Relaxed structures from a DFT study of these cases:
- an O vacancy with added H near the interface of amorphous HfO2 on amorphous In3GaZn2O8
- an O vacancy near the interface of amorphous HfO2 on amorphous In3GaZn2O8

They can include metastable forms and reference structures, such as a clean host or a free molecule. Learned potentials proposed many of the starting structures, and made any amorphous part.

A periodic cell (Ga10HHf40In30O159Zn20, charge +3), relaxed in r2SCAN:
260
Lattice="11 0 0 0 11 0 0 0 26.6804" pbc="T T T"
O 4.387 5.74 0.344
In 1.735 9.244 0.281
O 5.097 10.983 0.513
Ga 0.837 4.068 0.742
O 3.489 8.259 0.741
In 9.631 1.816 0.938
O 10.512 5.378 0.901
Zn 5.072 1.845 1.092
O 0.421 7.766 1.133
O 7.016 5.283 1.414
Zn 6.913 7.37 1.428
O 7.431 9.658 1.494
O 8.863 7.332 1.592
In 9.631 9.38 1.789
O 0.597 2.596 1.913
O 0.717 10.191 1.927
In 1.89 0.936 2.003
O 1.954 5.045 1.966
In 4.865 9.504 1.978
In 3.66 6.505 2.109
Zn 7.228 0.396 2.322
In 8.892 5.241 2.32
O 3.586 2.13 2.446
Zn 5.91 4.109 2.429
Ga 0.745 6.438 2.413
O 9.255 0.395 2.462
O 6.44 2.263 2.478
O 9.164 3.183 2.744
O 5.394 7.604 2.763
O 3.135 10.395 2.978
Zn 3.028 3.791 3.261
O 2.123 7.307 3.336
O 4.598 5.016 3.468
O 5.775 10.696 3.572
O 10.518 5.884 3.66
In 1.556 9.222 3.736
Zn 4.236 0.85 3.879
Zn 7.758 2.45 3.911
O 10.285 9.075 3.905
In 0.002 3.374 3.962
O 7.904 5.614 4.223
O 0.725 1.258 4.271
In 9.969 0.125 4.481
In 5.765 6.578 4.633
In 9.234 7.36 4.62
O 1.858 3.925 4.767
O 8.013 0.674 4.87
O 7.285 8.076 4.908
In 6.633 9.921 5.33
O 3.557 1.307 5.577
O 7.013 3.099 5.61
O 9.769 3.625 5.621
O 3.852 6.93 5.741
Ga 8.072 4.638 5.83
O 1.858 9.305 5.827
In 2.599 5.273 6.148
In 1.573 1.083 6.224
O 6.317 5.503 6.316
O 10.641 0.033 6.515
O 9.904 7.843 6.532
O 4.79 9.694 6.469
Ga 3.37 8.48 6.595
In 7.648 1.442 6.814
Zn 5.459 3.587 6.808
Zn 0.235 9.164 6.931
Ga 4.325 0.416 7.023
O 7.507 10.381 7.196
O 3.772 4.202 7.447
O 0.99 5.505 7.42
O 5.643 1.599 7.489
O 8.788 5.199 7.512
In 10.601 3.924 7.594
O 2.745 0.29 7.948
O 0.824 2.205 7.918
Ga 9.144 6.967 7.907
O 9.015 2.297 8.062
Zn 6.275 6.125 8.08
O 2.882 8.082 8.379
In 10.262 0.605 8.553
O 6.258 4.154 8.71
O 7.55 7.498 8.718
Zn 1.409 6.681 8.907
O 0.39 9.745 8.863
In 7.007 9.543 9.015
Zn 2.166 1.967 9.304
O 10.415 7.013 9.269
Zn 5.603 1.456 9.495
In 8.028 3.598 9.543
In 4.275 4.448 9.487
In 2.486 9.84 9.521
O 5.199 10.533 9.582
O 5.265 6.443 9.745
O 8.939 10.114 9.728
O 10.034 4.232 9.829
O 3.998 2.436 9.883
O 2.62 5.631 10.178
Ga 10.408 8.796 10.233
O 7.291 1.825 10.289
O 10.301 1.278 10.537
O 2.233 0.499 10.718
In 3.675 7.342 10.739
O 1.355 8.005 10.739
Ga 9.786 5.923 10.765
O 1.645 2.998 11.141
In 6.902 7.003 11.065
O 7.984 5.217 11.206
O 6.639 9.035 11.175
In 8.495 0.545 11.299
O 9.103 7.641 11.264
O 3.572 9.24 11.451
Ga 5.191 10.163 11.516
In 10.643 3.047 11.607
Zn 0.692 0.334 11.776
In 3.54 1.91 11.915
O 10.693 9.66 11.995
O 4.026 4.037 12.129
In 2.052 4.808 12.059
O 10.819 5.271 12.18
O 5.413 0.896 12.269
O 5.072 6.783 12.451
O 8.78 2.866 12.691
In 1.239 8.364 12.799
O 10.844 1.349 13.146
Zn 8.048 4.618 13.098
In 8.984 8.73 13.057
O 8.045 10.659 13.081
Ga 4.883 5.136 13.276
O 2.12 6.462 13.421
H 9.204 2.526 13.498
O 2.614 0.998 13.566
O 5.172 9.863 13.669
O 7.514 7.438 13.752
O 1.147 3.878 13.908
O 6.393 4.351 13.917
O 10.56 7.587 13.925
Zn 5.689 8.031 13.88
Hf 6.295 0.448 14.23
Hf 0.128 5.681 14.272
Zn 3.352 10.364 14.315
O 2.226 8.768 14.628
Zn 9.772 0.533 14.705
Hf 1.159 1.984 14.65
O 9.255 5.141 14.929
O 4.126 5.272 14.996
O 5.143 1.958 15.114
O 8.029 0.49 15.397
O 10.29 2.41 15.445
Zn 7.869 6.63 15.441
Hf 3.039 6.997 15.385
O 0.469 10.93 15.429
O 4.836 7.947 15.646
Hf 5.659 3.927 15.835
O 1.241 6.06 15.942
O 2.389 2.31 16.224
O 5.816 10.771 16.177
O 3.096 10.669 16.284
O 7.37 2.853 16.409
Hf 9.212 3.694 16.503
O 6.652 5.531 16.485
Hf 1.351 9.75 16.72
Hf 4.273 1.176 16.866
O 7.658 7.965 16.926
Hf 5.778 8.926 17.172
Hf 7.721 0.909 17.323
O 2.525 7.839 17.309
O 4.468 3.445 17.386
O 10.765 8.221 17.371
O 0.147 4.158 17.504
O 9.441 10.736 17.68
Hf 2.048 3.323 17.894
Hf 0.858 6.559 17.916
O 8.762 4.913 18.034
O 9.213 2.187 18.156
O 5.889 1.286 18.303
Hf 9.014 8.817 18.323
Hf 7.056 6.047 18.406
O 5.351 7.418 18.473
O 4.491 9.905 18.515
O 7.191 10.023 18.482
O 1.258 10.698 18.481
O 3.314 1.828 18.68
O 2.232 5.161 18.794
O 0.852 2.197 19.091
Hf 10.466 0.605 19.235
O 6.021 4.751 19.329
Hf 10.111 3.756 19.414
Hf 5.192 2.98 19.481
O 10.725 5.891 19.549
O 8.345 7.252 19.501
Hf 3.683 8.172 19.475
O 1.537 7.686 19.715
O 10.047 9.482 19.953
Hf 5.894 10.724 20.038
Hf 2.477 0.685 20.145
O 6.809 2.385 20.484
O 8.656 4.545 20.598
O 4.495 1.042 20.739
O 9.796 2.003 20.656
O 3.647 6.579 20.73
Hf 1.565 5.748 20.755
O 2.689 9.719 20.751
O 5.063 9.054 20.919
O 0.588 0.207 21.011
O 0.463 4.005 21.061
O 4.269 3.7 21.161
Hf 9.304 6.353 21.158
Hf 0.681 9.084 21.217
O 7.346 10.626 21.353
O 2.265 1.939 21.745
Hf 7.532 3.452 21.946
O 0.136 6.984 21.883
Hf 0.257 2.136 22.12
O 8.042 7.604 22.101
Hf 4.439 5.488 22.291
O 6.446 5.174 22.376
O 2.279 5.615 22.615
Hf 3.898 9.133 22.643
Hf 4.146 2.149 22.679
Hf 8.202 9.519 22.677
O 1.962 8.567 22.837
O 10.226 9.391 22.783
O 8.901 5.337 23.024
O 4.194 0.033 23.124
O 6.216 2.349 23.208
O 8.954 2.59 23.225
O 4.818 7.371 23.292
O 0.587 0.67 23.724
O 4.065 4.034 23.663
O 0.46 3.252 23.824
Hf 7.289 6.568 23.81
Hf 1.374 6.879 23.887
O 8.63 10.909 24.236
O 7.281 8.631 24.275
Hf 9.744 4.207 24.54
Hf 7.542 1.686 24.648
O 3.214 1.82 24.569
Hf 10.511 10.237 24.704
O 6.142 0.187 24.912
O 10.95 5.899 24.915
O 3.757 9.191 24.867
O 5.776 5.785 24.991
O 2.821 6.309 25.1
Hf 4.138 0.115 25.279
Hf 1.185 1.881 25.276
O 0.593 8.494 25.254
O 8.04 3.503 25.428
O 8.444 6.224 25.465
Hf 3.864 4.311 25.633
Hf 4.522 7.378 25.611
Hf 7.284 9.899 26.097
O 10.866 0.54 26.209
O 10.598 3.106 26.193
O 9.29 9.137 26.221
O 2.174 3.492 26.291
Zn 6.766 4.65 26.297
O 5.291 3.138 26.379
Hf 10.042 7.103 26.366
O 2.405 0.3 26.531
O 7.95 0.958 26.608
O 6.063 8.283 26.577

A periodic cell (Ga10HHf40In30O159Zn20, net moment 1 μB), relaxed in r2SCAN:
260
Lattice="11 0 0 0 11 0 0 0 26.6804" pbc="T T T"
O 4.384 5.733 0.32
In 1.744 9.252 0.287
O 5.087 10.978 0.502
Ga 0.842 4.067 0.731
O 3.506 8.261 0.716
In 9.63 1.82 0.94
O 10.498 5.363 0.862
Zn 5.062 1.84 1.112
O 0.445 7.745 1.105
O 7.011 5.286 1.402
Zn 6.918 7.38 1.423
O 7.425 9.665 1.48
O 8.872 7.339 1.556
In 9.639 9.384 1.788
O 0.589 2.6 1.892
O 1.958 5.049 1.944
O 0.724 10.181 1.915
In 4.851 9.521 1.995
In 1.86 0.941 2.092
In 3.671 6.5 2.092
In 8.895 5.249 2.304
Zn 7.236 0.371 2.396
O 6.464 2.263 2.446
Ga 0.763 6.444 2.41
O 9.26 0.396 2.456
O 3.584 2.124 2.474
Zn 5.939 4.111 2.467
O 9.167 3.192 2.725
O 5.396 7.611 2.734
O 3.125 10.387 3.005
Zn 3.038 3.795 3.294
O 2.141 7.315 3.319
O 4.6 5.028 3.455
O 10.52 5.888 3.632
O 5.759 10.695 3.591
In 1.551 9.212 3.792
Zn 4.218 0.839 3.938
Zn 7.773 2.457 3.901
O 10.286 9.082 3.884
In 10.995 3.4 3.976
O 7.894 5.633 4.19
O 0.735 1.282 4.261
In 9.969 0.135 4.5
In 5.746 6.618 4.643
In 9.225 7.373 4.606
O 1.846 3.985 4.768
O 8.002 0.685 4.859
O 7.274 8.11 4.861
In 6.628 9.937 5.38
O 3.525 1.313 5.616
O 6.996 3.114 5.567
O 9.769 3.684 5.629
O 3.85 6.989 5.747
Ga 8.046 4.662 5.811
O 1.845 9.271 5.878
In 2.568 5.353 6.157
In 1.536 1.155 6.279
O 6.29 5.505 6.288
O 10.616 0.102 6.531
O 9.923 7.881 6.483
O 4.788 9.732 6.512
Ga 3.381 8.515 6.66
In 7.595 1.477 6.816
Zn 5.423 3.599 6.761
Zn 0.196 9.232 6.947
Ga 4.273 0.434 7.104
O 7.504 10.429 7.227
O 3.734 4.221 7.399
O 5.597 1.629 7.498
O 8.753 5.274 7.467
O 0.999 5.625 7.463
In 10.6 4.034 7.617
O 0.774 2.279 7.947
Ga 9.1 7.055 7.857
O 2.664 0.283 7.964
O 8.981 2.335 8.037
Zn 6.368 6.074 8.1
O 7.486 7.604 8.521
O 2.98 8.145 8.473
In 10.169 0.666 8.616
O 6.256 4.078 8.615
O 0.264 9.82 8.865
Zn 1.363 6.761 9.013
In 6.898 9.556 9.023
O 10.308 7.101 9.252
Zn 1.988 2.083 9.43
In 4.268 4.477 9.419
Zn 5.552 1.572 9.532
In 8.058 3.645 9.5
In 2.327 9.882 9.564
O 5.122 10.658 9.586
O 10.079 4.333 9.754
O 5.395 6.278 9.804
O 8.806 10.137 9.818
O 3.879 2.508 9.89
O 2.697 5.761 10.183
O 7.236 1.943 10.335
Ga 10.313 8.84 10.269
O 10.187 1.334 10.618
In 3.923 7.464 10.575
O 1.199 8.084 10.647
Ga 9.768 5.956 10.743
O 2.119 0.556 10.754
O 6.132 8.785 10.931
O 7.965 5.194 11.09
O 1.449 3.035 11.243
In 6.928 6.95 11.333
O 9.021 7.67 11.31
In 8.366 0.601 11.382
O 3.389 9.234 11.489
Ga 5.029 10.195 11.505
Zn 0.564 0.435 11.833
In 10.394 3.152 11.831
In 3.446 1.951 11.926
In 2.007 4.89 11.977
O 10.701 9.684 12.046
O 10.968 5.649 12.14
O 5.286 0.907 12.215
O 3.937 4.03 12.203
O 5.021 6.798 12.503
Zn 8.012 3.895 12.711
In 1.331 8.377 12.73
O 7.751 10.323 12.883
In 9.064 8.733 13.14
O 7.672 1.909 13.239
Ga 4.902 5.127 13.248
O 10.694 1.339 13.291
O 2.192 6.494 13.458
O 2.54 1.019 13.579
O 5.094 9.896 13.626
O 7.485 7.452 13.703
H 8.491 1.878 13.752
O 6.508 4.426 13.8
O 1.074 3.927 13.915
Zn 5.68 8.102 13.866
O 10.645 7.714 14.041
Hf 6.367 0.443 14.132
Hf 0.146 5.769 14.248
Zn 3.324 10.412 14.318
Hf 1.142 2.062 14.646
O 2.272 8.766 14.676
Zn 9.891 0.471 14.916
O 4.221 5.242 15.01
O 5.147 1.948 15.053
O 9.43 5.259 15.182
Zn 7.877 6.542 15.317
O 8.117 0.212 15.362
Hf 3.09 6.963 15.357
O 0.602 10.913 15.482
O 4.882 7.942 15.648
O 10.379 2.335 15.671
Hf 5.751 3.869 15.707
O 1.322 6.032 15.947
O 2.435 2.374 16.201
O 5.894 10.805 16.186
O 7.463 2.728 16.288
O 3.177 10.689 16.316
Hf 9.24 3.708 16.508
O 6.777 5.419 16.459
Hf 1.464 9.704 16.709
Hf 4.362 1.212 16.833
O 7.68 7.909 16.903
Hf 5.828 8.922 17.142
Hf 7.767 0.831 17.255
O 4.67 3.391 17.342
O 2.596 7.797 17.344
O 10.816 8.168 17.374
O 0.158 4.176 17.559
O 9.503 10.673 17.643
Hf 2.026 3.297 17.89
Hf 0.898 6.513 17.901
O 8.724 4.758 18.141
O 9.218 2.103 18.211
O 5.959 1.256 18.313
Hf 9.056 8.759 18.277
Hf 7.073 6.016 18.365
O 5.391 7.396 18.442
O 4.54 9.869 18.516
O 7.247 9.984 18.467
O 1.311 10.644 18.496
O 3.358 1.86 18.666
O 2.283 5.119 18.796
O 0.869 2.136 19.069
Hf 10.488 0.552 19.22
Hf 10.103 3.688 19.431
O 6.027 4.779 19.364
Hf 3.716 8.136 19.437
Hf 5.244 2.978 19.451
O 8.381 7.195 19.465
O 10.748 5.859 19.553
O 1.563 7.65 19.717
O 10.063 9.436 19.939
Hf 5.933 10.7 20.006
Hf 2.518 0.652 20.095
O 6.842 2.403 20.49
O 4.534 1.015 20.711
O 9.843 1.939 20.679
O 8.724 4.501 20.674
Hf 1.586 5.712 20.74
O 3.678 6.557 20.713
O 2.738 9.686 20.729
O 5.114 9.029 20.91
O 0.638 0.163 20.996
O 0.518 3.956 21.044
O 4.301 3.677 21.149
Hf 9.33 6.336 21.146
Hf 0.72 9.057 21.189
O 7.387 10.627 21.326
O 2.304 1.901 21.708
O 0.157 6.956 21.885
Hf 7.529 3.453 21.968
Hf 0.311 2.1 22.108
O 8.059 7.595 22.071
Hf 4.457 5.47 22.272
O 6.462 5.175 22.377
O 2.301 5.605 22.601
Hf 3.933 9.119 22.613
Hf 8.239 9.511 22.642
Hf 4.169 2.128 22.655
O 1.992 8.551 22.814
O 10.259 9.374 22.764
O 8.914 5.352 23.044
O 4.219 0.018 23.103
O 6.221 2.332 23.212
O 8.955 2.589 23.232
O 4.845 7.356 23.277
O 4.078 4.017 23.644
O 0.622 0.649 23.718
O 0.473 3.229 23.807
Hf 7.3 6.576 23.805
Hf 1.383 6.873 23.868
O 7.31 8.639 24.241
O 8.655 10.909 24.197
O 3.228 1.807 24.543
Hf 9.762 4.189 24.53
Hf 7.561 1.674 24.646
Hf 10.525 10.224 24.692
O 3.782 9.182 24.842
O 6.157 0.174 24.903
O 10.963 5.889 24.896
O 5.787 5.77 24.979
O 2.834 6.301 25.071
O 0.61 8.486 25.235
Hf 4.146 0.104 25.269
Hf 1.203 1.857 25.284
O 8.047 3.504 25.422
O 8.444 6.244 25.461
Hf 3.876 4.299 25.614
Hf 4.532 7.37 25.6
Hf 7.299 9.894 26.089
O 10.867 0.525 26.191
O 10.609 3.087 26.172
O 9.302 9.138 26.2
O 2.177 3.494 26.267
Zn 6.764 4.635 26.298
O 5.286 3.115 26.363
Hf 10.054 7.098 26.353
O 2.408 0.299 26.5
O 6.095 8.262 26.53
O 7.978 0.946 26.574

A periodic cell (Ga10HHf40In30O159Zn20, charge +1), relaxed in r2SCAN:
260
Lattice="11 0 0 0 11 0 0 0 26.6804" pbc="T T T"
O 4.393 5.744 0.331
In 1.744 9.253 0.281
O 5.088 10.99 0.52
Ga 0.852 4.069 0.735
O 3.501 8.268 0.731
In 9.639 1.82 0.939
O 10.519 5.377 0.886
Zn 5.071 1.85 1.111
O 0.433 7.768 1.123
O 7.02 5.291 1.41
Zn 6.921 7.383 1.429
O 7.435 9.666 1.491
O 8.874 7.344 1.587
In 9.643 9.392 1.786
O 0.608 2.603 1.91
O 0.73 10.194 1.923
In 1.89 0.942 2.043
O 1.965 5.052 1.951
In 4.859 9.52 1.991
In 3.668 6.508 2.096
In 8.901 5.25 2.31
Zn 7.234 0.386 2.369
Ga 0.758 6.444 2.405
O 9.263 0.404 2.464
O 3.593 2.128 2.479
O 6.47 2.274 2.454
Zn 5.934 4.119 2.455
O 9.18 3.193 2.731
O 5.393 7.614 2.748
O 3.13 10.392 3.002
Zn 3.04 3.799 3.286
O 2.133 7.317 3.319
O 4.603 5.03 3.457
O 10.523 5.899 3.642
O 5.764 10.705 3.587
In 1.551 9.219 3.767
Zn 4.214 0.835 3.941
Zn 7.78 2.459 3.903
O 10.289 9.097 3.888
In 0.008 3.389 3.974
O 7.901 5.637 4.194
O 0.732 1.277 4.276
In 9.966 0.144 4.5
In 5.75 6.618 4.644
In 9.226 7.377 4.594
O 1.851 3.991 4.761
O 7.28 8.116 4.848
O 8.004 0.687 4.863
In 6.627 9.94 5.369
O 3.522 1.313 5.617
O 7.004 3.112 5.569
O 9.775 3.664 5.617
O 3.841 6.989 5.735
Ga 8.051 4.66 5.807
O 1.836 9.284 5.849
In 2.574 5.347 6.162
In 1.538 1.127 6.282
O 6.291 5.505 6.285
O 10.607 0.09 6.526
O 9.931 7.874 6.468
O 4.78 9.731 6.478
Ga 3.369 8.52 6.64
In 7.595 1.475 6.822
Zn 5.43 3.598 6.768
Zn 0.198 9.224 6.941
Ga 4.276 0.427 7.103
O 7.491 10.426 7.217
O 3.747 4.23 7.404
O 8.767 5.271 7.447
O 5.596 1.627 7.489
O 0.998 5.612 7.454
In 10.599 4.021 7.611
Ga 9.109 7.051 7.845
O 2.664 0.254 7.947
O 0.78 2.267 7.935
O 8.991 2.328 8.029
Zn 6.376 6.067 8.104
O 2.958 8.14 8.442
O 7.491 7.605 8.486
In 10.172 0.656 8.617
O 6.269 4.075 8.615
O 0.268 9.811 8.852
Zn 1.365 6.754 9.006
In 6.908 9.546 9.022
O 10.313 7.095 9.242
Zn 1.976 2.09 9.436
In 4.279 4.47 9.433
Zn 5.546 1.554 9.535
In 8.062 3.626 9.51
In 2.329 9.871 9.561
O 5.123 10.639 9.562
O 10.076 4.327 9.743
O 5.401 6.277 9.804
O 8.816 10.135 9.804
O 3.879 2.499 9.875
O 2.699 5.757 10.175
O 7.247 1.906 10.305
Ga 10.318 8.833 10.263
O 10.196 1.333 10.611
In 3.924 7.451 10.584
O 1.202 8.081 10.644
O 2.118 0.552 10.741
Ga 9.766 5.951 10.736
O 6.146 8.782 10.927
O 7.966 5.185 11.093
O 1.454 3.035 11.232
O 9.023 7.665 11.3
In 8.383 0.594 11.386
In 6.929 6.944 11.358
O 3.398 9.23 11.465
Ga 5.037 10.188 11.495
Zn 0.574 0.431 11.837
In 10.402 3.147 11.833
In 3.447 1.947 11.92
In 2.007 4.889 11.975
O 10.7 9.683 12.036
O 10.961 5.631 12.133
O 5.288 0.904 12.192
O 3.945 4.033 12.177
O 5.014 6.799 12.503
Zn 8 3.894 12.711
In 1.321 8.37 12.731
O 7.754 10.32 12.88
In 9.062 8.728 13.135
O 7.673 1.91 13.226
Ga 4.893 5.125 13.248
O 10.687 1.34 13.281
O 2.187 6.489 13.45
O 2.533 1.015 13.566
O 5.093 9.899 13.617
O 7.479 7.446 13.692
H 8.484 1.878 13.753
O 6.5 4.427 13.798
O 1.072 3.92 13.903
Zn 5.675 8.105 13.871
O 10.639 7.705 14.03
Hf 6.364 0.444 14.131
Hf 0.142 5.76 14.25
Zn 3.321 10.412 14.317
Hf 1.14 2.057 14.648
O 2.269 8.764 14.663
Zn 9.887 0.472 14.918
O 5.143 1.946 15.047
O 4.213 5.24 15.005
O 9.423 5.253 15.174
Zn 7.872 6.541 15.316
O 8.111 0.217 15.357
Hf 3.085 6.964 15.356
O 0.6 10.914 15.476
O 4.877 7.942 15.648
O 10.373 2.339 15.663
Hf 5.746 3.869 15.709
O 1.316 6.031 15.944
O 2.431 2.373 16.199
O 5.89 10.804 16.183
O 7.458 2.728 16.286
O 3.172 10.688 16.312
Hf 9.235 3.708 16.511
O 6.772 5.42 16.459
Hf 1.458 9.706 16.712
Hf 4.358 1.21 16.831
O 7.676 7.909 16.901
Hf 5.824 8.923 17.144
Hf 7.763 0.831 17.255
O 4.667 3.389 17.341
O 2.588 7.799 17.338
O 10.812 8.168 17.374
O 0.154 4.178 17.56
O 9.499 10.674 17.642
Hf 2.021 3.298 17.89
Hf 0.894 6.514 17.901
O 8.719 4.758 18.145
O 9.215 2.104 18.211
O 5.955 1.256 18.313
Hf 9.052 8.76 18.278
Hf 7.068 6.015 18.367
O 5.385 7.395 18.443
O 4.536 9.87 18.519
O 7.243 9.985 18.468
O 1.307 10.647 18.496
O 3.355 1.86 18.666
O 2.278 5.119 18.798
O 0.864 2.139 19.073
Hf 10.483 0.553 19.22
Hf 10.099 3.691 19.433
O 6.027 4.775 19.369
Hf 3.715 8.136 19.44
Hf 5.239 2.976 19.451
O 8.376 7.196 19.467
O 10.746 5.861 19.558
O 1.561 7.652 19.718
O 10.061 9.437 19.941
Hf 5.931 10.702 20.008
Hf 2.514 0.653 20.096
O 6.835 2.394 20.494
O 4.529 1.014 20.715
O 9.837 1.941 20.682
O 8.724 4.503 20.686
Hf 1.583 5.714 20.742
O 3.675 6.557 20.719
O 2.733 9.688 20.735
O 5.108 9.03 20.914
O 0.633 0.167 20.999
O 0.516 3.957 21.05
Hf 9.327 6.342 21.146
O 4.304 3.676 21.157
Hf 0.717 9.059 21.19
O 7.381 10.627 21.335
O 2.303 1.901 21.714
O 0.155 6.96 21.89
Hf 7.522 3.449 21.966
Hf 0.31 2.103 22.103
O 8.054 7.6 22.079
Hf 4.456 5.469 22.274
O 6.462 5.176 22.386
O 2.3 5.604 22.607
Hf 3.929 9.122 22.614
Hf 4.167 2.127 22.657
Hf 8.232 9.514 22.651
O 1.987 8.554 22.822
O 10.252 9.38 22.772
O 4.227 0.018 23.113
O 8.918 5.365 23.059
O 6.22 2.333 23.225
O 8.947 2.594 23.241
O 4.837 7.362 23.288
O 0.623 0.651 23.723
O 4.077 4.018 23.653
O 0.469 3.229 23.814
Hf 7.304 6.577 23.809
Hf 1.384 6.873 23.868
O 8.649 10.909 24.217
O 7.308 8.638 24.258
Hf 9.761 4.193 24.531
O 3.224 1.803 24.55
Hf 7.56 1.682 24.655
Hf 10.526 10.229 24.691
O 6.157 0.179 24.921
O 10.964 5.893 24.91
O 3.769 9.188 24.858
O 5.789 5.778 24.987
O 2.833 6.306 25.085
O 0.608 8.49 25.245
Hf 4.15 0.107 25.275
Hf 1.203 1.867 25.278
O 8.059 3.503 25.443
O 8.441 6.251 25.482
Hf 3.88 4.311 25.62
Hf 4.532 7.377 25.6
Hf 7.304 9.894 26.093
O 10.873 0.534 26.198
O 10.617 3.1 26.19
O 9.308 9.142 26.216
O 2.188 3.491 26.278
Zn 6.775 4.649 26.299
O 5.293 3.132 26.378
Hf 10.056 7.101 26.358
O 2.414 0.306 26.527
O 7.976 0.95 26.596
O 6.083 8.279 26.556
